Relaxed surfaces of GeLi2O3 (C2/m)

Miller indices refer to the conventional cell with roughly a = 5.0 Å, b = 8.6 Å, c = 5.0 Å, beta = 109.5°. A slab's termination, or an adsorbate's site, needn't be the most stable one. Unless it was free, the lattice is the bulk crystal's, which may come from another functional.

A (10-1) slab (10 Ge, 20 Li and 30 O atoms), relaxed in r2SCAN:
60
Lattice="5.7725 0 0 0 8.5433 0 0 0 22.482" pbc="T T F"
O 1.017 0 6.879
O 4.449 2.679 6.934
O 4.449 5.864 6.934
Li 3.167 4.272 7.049
Li 5.755 4.272 7.024
Li 2.91 1.443 7.091
Li 2.91 7.1 7.091
O 4.373 0 7.271
Ge 5.648 1.432 7.294
O 1.349 2.651 7.295
O 1.349 5.892 7.295
Ge 5.648 7.111 7.294
O 0.023 1.513 9.135
O 2.69 4.272 9.092
O 0.023 7.031 9.135
Li 4.173 0 9.23
Ge 1.417 2.847 9.17
Li 4.29 2.915 9.205
O 0.148 4.272 9.224
Li 4.29 5.628 9.205
Ge 1.417 5.696 9.17
Li 1.378 0 9.283
O 2.778 1.536 9.341
O 2.778 7.007 9.341
O 1.436 2.752 11.086
O 1.436 5.791 11.086
O 4.06 0 11.202
Ge 2.8 1.443 11.241
Li 5.686 1.381 11.241
Li 2.8 4.272 11.241
Li 5.686 4.272 11.241
Ge 2.8 7.1 11.241
Li 5.686 7.162 11.241
O 1.54 0 11.28
O 4.163 2.752 11.396
O 4.163 5.791 11.396
O 2.822 1.536 13.141
O 2.822 7.007 13.141
Li 4.222 0 13.199
Li 1.427 0 13.252
O 5.576 1.513 13.347
Ge 4.182 2.847 13.312
Li 1.309 2.915 13.277
O 5.452 4.272 13.258
Li 1.309 5.628 13.277
Ge 4.182 5.696 13.312
O 5.576 7.031 13.347
O 2.909 4.272 13.39
O 1.227 0 15.211
Ge 5.724 1.432 15.188
O 4.251 2.651 15.187
O 4.251 5.892 15.187
Ge 5.724 7.111 15.188
Li 2.689 1.443 15.391
Li 2.433 4.272 15.433
Li 2.689 7.1 15.391
O 1.151 2.679 15.548
Li 5.617 4.272 15.458
O 1.151 5.864 15.548
O 4.583 0 15.603

A (131) slab (12 Ge, 24 Li and 36 O atoms), relaxed in r2SCAN:
72
Lattice="6.4432 0 0 2.6925 7.6908 0 0 0 24.4491" pbc="T T F"
O 2.536 3.652 6.884
O 3.506 7.078 6.907
Li 5.422 0.281 7.05
Li 1.356 1.331 7.006
O 5.862 2.271 6.985
Li 6.704 4.067 7.126
Li 5.456 6.62 7.092
O 4.711 4.69 7.244
O 3.416 1.107 7.267
Ge 4.204 2.858 7.281
Ge 2.961 5.436 7.271
O 7.543 5.9 7.289
Li 6.128 2.168 9.115
O 4.1 2.719 9.118
O 2.814 5.457 9.123
O 5.65 6.77 9.118
O 5.219 0.185 9.202
Ge 3.454 0.908 9.151
Li 2.218 3.469 9.236
Ge 7.406 6.041 9.17
Li 3.548 7.335 9.211
O 1.638 1.476 9.301
O 6.773 4.25 9.315
Li 4.824 4.806 9.274
O 3.391 0.999 11.072
O 7.426 5.922 11.075
Li 5.383 0.307 11.237
Ge 1.578 1.571 11.215
O 6.268 2.302 11.176
Li 4.185 2.846 11.202
Ge 6.782 4.135 11.211
Li 2.959 5.411 11.178
Li 5.534 6.709 11.217
O 2.09 3.403 11.258
O 4.961 4.699 11.334
O 3.608 7.485 11.337
O 1.61 1.448 13.112
O 6.7 4.234 13.115
Li 3.586 0.935 13.212
Li 6.127 2.224 13.232
Ge 4.879 4.798 13.239
O 3.128 5.529 13.191
Li 7.476 6.087 13.247
Ge 3.64 7.362 13.234
Li 2.259 3.522 13.271
O 5.393 6.631 13.273
O 5.578 0.243 13.377
O 4.235 3.011 13.375
O 4.888 4.682 15.134
O 3.58 7.456 15.148
O 3.75 1.057 15.247
Li 1.67 1.598 15.238
Li 6.837 4.126 15.175
Li 3 5.463 15.213
Ge 5.515 0.333 15.298
O 6.011 2.163 15.332
Ge 4.256 2.891 15.279
O 2.404 3.475 15.326
O 7.562 6.214 15.331
Li 5.533 6.764 15.334
O 5.552 0.134 17.183
O 4.119 3.032 17.16
Ge 2.257 3.497 17.178
O 6.95 4.242 17.205
Ge 7.457 6.074 17.168
Li 4.957 4.866 17.323
Li 3.547 0.961 17.399
Li 6.206 2.312 17.357
Li 3.863 7.601 17.443
O 1.712 1.854 17.542
O 5.8 6.661 17.464
O 2.682 5.28 17.565
